Relaxed point defects in MnCo3 (Fm-3m)

Each is one defect in a periodic cell, named by the atoms that it adds and removes. Nearby atoms may have rearranged, and its site needn't be the most stable one. Unless it was free, the lattice is the bulk crystal's, which may come from another functional.

One interstitial H atom (Co24HMn8, net moment 72.4 μB), relaxed in r2SCAN with the lattice free:
33
Lattice="5.6799 0 -5.6799 0.013 -5.7251 5.693 -5.706 0 -5.706" pbc="T T T"
Mn -0.018 -2.828 -8.547
Co -1.422 -1.427 -7.12
Co 1.419 -1.411 -7.11
Mn -2.844 -2.854 -5.693
Co -0.011 -2.839 -5.682
Mn 2.849 -2.847 -5.68
Co -1.425 -4.299 -4.275
Co 1.422 -4.274 -4.258
Co -4.271 -1.427 -4.271
Co -1.408 -1.445 -4.257
Co 1.423 -1.418 -4.262
Co 4.268 -1.401 -4.262
Mn -0.005 -2.873 -2.854
Co -2.833 -2.839 -2.86
Mn -2.854 -5.713 -2.826
Co 0.005 -5.713 -2.844
Co 2.86 -2.861 -2.847
Co -4.289 -4.174 -1.458
Co -1.409 -4.274 -1.427
Co 1.432 -4.29 -1.417
Co 4.28 -4.283 -1.413
Co 1.404 -1.527 -1.445
Co -1.413 -1.418 -1.426
H -3.946 -5.713 -1.116
Mn -5.656 -5.713 -0.024
Mn 0.002 -5.713 0.003
Co 2.857 -5.713 0.008
Co 0.002 -2.861 0.011
Co -2.756 -5.713 0.075
Co -1.395 -4.256 1.436
Co 1.436 -4.283 1.431
Mn -2.828 -5.713 2.833
Co -0.019 -5.713 2.812
